Relaxed point defects in Bi3S2K3Se4 (P-3m1)

Each is one defect in a periodic cell, named by the atoms that it adds and removes. Nearby atoms may have rearranged, and its site needn't be the most stable one. Unless it was free, the lattice is the bulk crystal's, which may come from another functional.

One Bi vacancy (Bi20K21S14Se28, net moment 1 μB), relaxed in r2SCAN:
83
Lattice="8.4606 7.3271 0 -19.0364 -3.6636 0 -4.2303 0 22.7858" pbc="T T T"
Bi -8.425 -0.022 0.009
Bi -6.605 3.817 0.102
S -0.467 0.076 1.222
S -4.187 2.428 1.541
S -14.905 -1.281 1.615
S -6.309 -1.158 1.57
S -10.558 -1.097 1.608
S -8.305 2.413 1.584
S 6.415 6.185 1.585
K -16.978 -2.524 3.635
K -10.502 1.328 3.647
K -4.242 4.92 3.605
K 4.224 4.872 3.631
K -6.277 1.236 3.656
K -2.163 1.199 3.714
K 0.014 5.046 3.662
Se -12.676 0.039 5.84
Se -2.098 3.698 5.817
Se 2.093 3.68 5.818
Se -8.449 0.05 5.868
Se -4.228 -0.004 5.871
Se -10.584 3.697 5.885
Se -6.348 3.692 5.851
Bi -14.8 -1.197 7.502
Bi -10.569 -1.181 7.513
Bi -12.696 2.459 7.54
Bi -8.453 2.485 7.541
Bi -4.227 2.465 7.518
Bi -0.005 2.479 7.518
Bi 2.111 6.119 7.53
Se -16.915 -2.399 9.187
Se -14.812 1.236 9.196
Se -10.568 1.237 9.199
Se -6.328 1.246 9.185
Se -2.12 1.255 9.192
Se -4.236 4.912 9.17
Se -0.006 4.919 9.196
K -12.691 0.017 11.411
K -8.454 0.031 11.417
K -4.228 0.024 11.414
K -10.573 3.695 11.406
K -6.347 3.698 11.403
K -2.119 3.694 11.409
K 2.111 3.691 11.414
Se -14.809 -1.197 13.615
Se -10.571 -1.198 13.614
Se -12.683 2.465 13.598
Se -8.457 2.481 13.608
Se -4.243 2.484 13.6
Se 0.002 2.469 13.61
Se 2.111 6.125 13.608
Bi -16.917 -2.412 15.276
Bi -10.582 1.248 15.274
Bi -6.351 1.245 15.285
Bi -14.799 1.254 15.287
Bi -2.123 1.255 15.275
Bi -4.229 4.903 15.282
Bi 0.009 4.911 15.292
Se -12.681 0.052 16.945
Se -10.62 3.703 16.929
Se -6.341 3.666 16.943
Se -16.89 0.043 16.957
Se -8.449 0.018 16.952
Se -4.232 0.028 16.954
Se -2.122 3.67 16.952
K -14.706 -1.272 19.128
K -18.952 -1.174 19.122
K -10.595 -1.218 19.131
K -8.592 2.516 19.075
K -12.751 2.518 19.248
K -4.236 2.413 19.252
K 2.167 6.168 19.25
S -6.64 1.412 21.133
S -20.971 -2.263 21.227
S -14.773 1.027 21.222
S -10.615 1.19 21.223
S -0.028 4.91 21.208
S -16.751 -2.433 21.279
S -4.156 4.86 21.286
Bi -6.538 3.544 22.614
Bi -1.873 3.762 22.597
Bi -16.578 -0.005 22.734
Bi -8.624 0.218 22.71
